Relaxed point defects in MgHgSeS (R3m)

Each is one defect in a periodic cell, named by the atoms that it adds and removes. Nearby atoms may have rearranged, and its site needn't be the most stable one. Unless it was free, the lattice is the bulk crystal's, which may come from another functional.

N in place of one Se atom (Hg24Mg24NS24Se23, charge -1), relaxed in r2SCAN+rVV10:
96
Lattice="12.5169 7.2266 0 12.5169 -7.2266 0 -4.1723 4.8178 -13.6141" pbc="T T T"
Mg 2.11 1.212 -13.578
Mg 6.231 1.224 -13.575
Mg 0.046 4.795 -13.589
Mg 4.167 4.795 -13.605
Mg 8.292 4.786 -13.557
Mg 16.696 4.874 -13.563
S 8.343 0.003 -13
S 12.524 -0.005 -13.017
S -2.073 3.608 -13.016
S 10.426 3.604 -13.017
S 14.609 3.615 -13.017
S 18.79 3.626 -13.018
S 4.172 7.226 -13
S 8.344 7.222 -13.007
S 12.524 7.214 -12.993
S 4.173 0.033 -12.865
S 2.11 3.598 -12.886
S 6.216 3.602 -12.873
Hg 12.547 -0.026 -10.453
Hg 10.407 3.606 -10.45
Hg 18.772 3.647 -10.454
Hg 8.315 0.011 -10.415
Hg -2.048 3.609 -10.449
Hg 14.619 3.639 -10.45
Hg 4.165 7.187 -10.416
Hg 8.333 7.209 -10.44
Hg 12.562 7.252 -10.403
Hg 2.489 3.385 -10.269
Hg 4.183 0.453 -10.225
Hg 5.874 3.39 -10.217
Se 6.19 -1.175 -9.414
Se 10.425 -1.191 -9.398
Se 12.522 2.405 -9.411
Se 16.699 2.392 -9.398
Se 0.074 2.467 -9.419
Se 8.284 2.451 -9.414
Se 2.078 5.936 -9.423
Se 6.266 5.951 -9.415
Se 10.452 6.029 -9.394
Se 14.691 6.049 -9.422
Se 8.349 9.644 -9.407
N 4.169 2.414 -9.281
Mg 4.169 2.41 -7.26
Mg 6.265 -1.208 -6.858
Mg 14.601 -1.199 -6.863
Mg -0.007 2.405 -6.859
Mg 8.349 2.41 -6.853
Mg 6.258 6.031 -6.856
Mg 14.599 6.012 -6.864
Mg 10.431 -1.205 -6.829
Mg 12.514 2.404 -6.839
Mg 16.686 2.406 -6.826
Mg 20.858 2.411 -6.836
Mg 10.425 6.02 -6.823
S 2.122 1.218 -6.313
S 6.225 1.223 -6.314
S 4.17 4.78 -6.321
S 8.344 -2.408 -6.195
S 12.515 -2.41 -6.199
S 10.428 1.202 -6.191
S 14.597 1.199 -6.192
S 18.775 1.206 -6.192
S 8.341 4.823 -6.189
S 12.517 4.815 -6.206
S 16.692 4.816 -6.2
S 10.428 8.434 -6.195
Hg 16.704 -2.465 -3.789
Hg 2.188 1.237 -3.786
Hg 6.227 1.225 -3.781
Hg 8.351 -2.38 -3.628
Hg 12.525 -2.407 -3.646
Hg 10.421 1.197 -3.622
Hg 14.601 1.175 -3.621
Hg 18.778 1.211 -3.622
Hg 22.977 1.219 -3.63
Hg 8.347 4.85 -3.625
Hg 16.705 4.838 -3.646
Hg 12.54 4.857 -3.641
Se 10.431 -3.595 -2.554
Se 14.631 -3.618 -2.618
Se 16.698 -0.068 -2.624
Se 4.201 0.02 -2.578
Se 8.292 0.039 -2.588
Se 6.254 3.606 -2.617
Se 10.449 3.63 -2.592
Se 14.617 3.605 -2.594
Se 18.783 3.623 -2.556
Se 12.601 7.281 -2.624
Se 12.501 -0.008 -2.542
Se 20.88 0.031 -2.547
Mg 14.602 -3.626 -0.03
Mg 0.018 0.013 -0.038
Mg 16.687 -0.005 -0.035
Mg 6.267 3.611 -0.031
Mg 10.427 3.615 -0.011
Mg 14.615 3.599 -0.012

N in place of one Se atom (Hg24Mg24NS24Se23, atomic moments summing to 0.7 μB), relaxed in r2SCAN+rVV10:
96
Lattice="12.5169 7.2266 0 12.5169 -7.2266 0 -4.1723 4.8178 -13.6141" pbc="T T T"
Mg 2.109 1.215 -13.567
Mg 6.23 1.219 -13.576
Mg 0.05 4.791 -13.578
Mg 4.157 4.794 -13.6
Mg 8.293 4.786 -13.552
Mg 16.695 4.876 -13.557
S 8.342 0 -12.997
S 12.521 -0.005 -13.013
S -2.074 3.607 -13.014
S 10.425 3.602 -13.011
S 14.608 3.618 -13.011
S 18.787 3.626 -13.013
S 4.168 7.226 -12.995
S 8.34 7.22 -12.998
S 12.522 7.213 -12.988
S 4.174 0.035 -12.852
S 2.11 3.596 -12.86
S 6.213 3.599 -12.872
Hg 12.537 -0.021 -10.459
Hg -2.053 3.61 -10.458
Hg 10.403 3.6 -10.454
Hg 14.624 3.638 -10.455
Hg 18.78 3.644 -10.46
Hg 8.327 0.008 -10.428
Hg 4.176 7.193 -10.423
Hg 8.327 7.198 -10.441
Hg 12.565 7.239 -10.412
Hg 5.877 3.372 -10.255
Hg 4.211 0.456 -10.23
Hg 2.478 3.397 -10.24
Se 6.195 -1.172 -9.412
Se 10.423 -1.197 -9.39
Se 8.271 2.45 -9.412
Se 12.522 2.411 -9.407
Se 16.701 2.397 -9.391
Se 0.066 2.461 -9.421
Se 2.077 5.95 -9.422
Se 6.255 5.933 -9.412
Se 10.449 6.027 -9.394
Se 14.698 6.06 -9.426
Se 8.346 9.635 -9.402
N 4.166 2.422 -9.272
Mg 4.174 2.411 -7.234
Mg 14.603 6.016 -6.852
Mg 6.265 -1.209 -6.842
Mg 10.429 -1.206 -6.808
Mg 14.598 -1.202 -6.85
Mg -0.003 2.404 -6.845
Mg 8.348 2.41 -6.835
Mg 12.515 2.404 -6.819
Mg 16.686 2.406 -6.805
Mg 20.858 2.408 -6.817
Mg 6.255 6.027 -6.838
Mg 10.426 6.02 -6.807
S 2.125 1.219 -6.305
S 6.225 1.22 -6.305
S 4.167 4.78 -6.313
S 8.342 -2.411 -6.187
S 12.514 -2.412 -6.194
S 10.428 1.202 -6.185
S 14.597 1.197 -6.186
S 18.773 1.203 -6.186
S 8.34 4.823 -6.181
S 12.522 4.817 -6.203
S 16.692 4.817 -6.192
S 10.431 8.434 -6.191
Hg 16.706 -2.466 -3.778
Hg 2.192 1.235 -3.776
Hg 6.224 1.225 -3.77
Hg 8.347 -2.385 -3.619
Hg 12.527 -2.409 -3.638
Hg 10.424 1.199 -3.615
Hg 14.6 1.17 -3.614
Hg 18.778 1.208 -3.614
Hg 22.98 1.217 -3.624
Hg 16.705 4.837 -3.634
Hg 8.349 4.851 -3.614
Hg 12.545 4.854 -3.636
Se 10.43 -3.595 -2.552
Se 14.63 -3.619 -2.612
Se 16.696 -0.07 -2.615
Se 4.2 0.018 -2.566
Se 8.292 0.037 -2.582
Se 6.254 3.607 -2.608
Se 10.449 3.632 -2.585
Se 14.617 3.601 -2.587
Se 12.602 7.279 -2.621
Se 12.5 -0.012 -2.535
Se 20.881 0.034 -2.54
Se 18.78 3.62 -2.546
Mg 14.6 -3.627 -0.027
Mg 0.017 0.009 -0.036
Mg 16.685 -0.006 -0.029
Mg 6.264 3.612 -0.025
Mg 10.425 3.614 -0.007
Mg 14.612 3.596 -0.006
